Relaxed point defects in PtSe2 (R-3m)

Each is one defect in a periodic cell, named by the atoms that it adds and removes. Nearby atoms may have rearranged, and its site needn't be the most stable one. Unless it was free, the lattice is the bulk crystal's, which may come from another functional.

One Se vacancy (Pt25Se49), relaxed in r2SCAN:
74
Lattice="-9.2668 -5.3502 6.042 0 10.7004 6.042 -18.5336 10.7004 6.042" pbc="T T T"
Se -1.851 1.068 1.314
Se -7.396 0.003 4.73
Se -9.267 3.208 4.715
Se -5.545 3.201 4.719
Se -11.122 6.421 4.715
Se -7.412 6.421 4.715
Se -3.701 6.403 4.73
Pt -11.125 -2.138 6.044
Pt -9.267 1.069 6.034
Pt -11.126 4.277 6.029
Pt -7.408 4.277 6.029
Pt -16.681 7.485 6.044
Pt -12.975 7.491 6.034
Pt -9.267 7.497 6.029
Pt -5.559 7.491 6.034
Pt -14.823 10.704 6.044
Pt -3.711 10.704 6.044
Se -11.125 2.138 7.348
Se -7.409 2.138 7.348
Se -12.978 5.347 7.348
Se -5.556 5.347 7.348
Se -9.267 5.35 7.343
Se -11.12 8.566 7.348
Se -7.414 8.566 7.348
Se -12.977 -1.069 7.371
Se -9.267 -1.07 7.358
Se -14.828 2.139 7.372
Se -16.681 5.347 7.371
Se -18.534 8.563 7.356
Se -14.826 8.56 7.358
Se -3.707 8.56 7.358
Se -16.683 11.769 7.356
Se -12.971 11.773 7.371
Se -9.267 11.772 7.372
Se -5.563 11.773 7.371
Se -22.229 4.294 10.772
Se -18.534 4.297 10.761
Se -14.839 4.294 10.772
Se -11.126 4.277 10.765
Se -24.08 7.498 10.776
Se -12.988 7.498 10.776
Se -9.267 7.497 10.765
Se -20.356 7.55 10.79
Se -16.711 7.55 10.79
Se -22.173 10.697 10.79
Se -14.894 10.697 10.79
Se -11.138 10.704 10.772
Se -20.351 13.854 10.79
Se -16.717 13.854 10.79
Se -12.989 13.902 10.761
Se -18.534 17.104 10.776
Se -14.833 17.104 10.772
Pt -20.374 5.376 12.09
Pt -16.694 5.376 12.09
Pt -9.267 5.35 12.075
Pt -25.942 8.562 12.086
Pt -22.226 8.568 12.112
Pt -14.841 8.568 12.112
Pt -24.065 11.769 12.09
Pt -13.003 11.769 12.09
Pt -22.225 14.956 12.09
Pt -18.534 14.964 12.112
Pt -14.843 14.956 12.09
Pt -20.386 18.185 12.086
Pt -18.534 8.61 12.153
Pt -20.344 11.746 12.153
Pt -16.723 11.746 12.153
Se -24.09 9.631 13.413
Se -20.369 9.641 13.44
Se -16.699 9.641 13.44
Se -22.239 12.84 13.414
Se -18.534 12.819 13.44
Se -20.386 16.047 13.413
Se -25.941 14.977 16.807
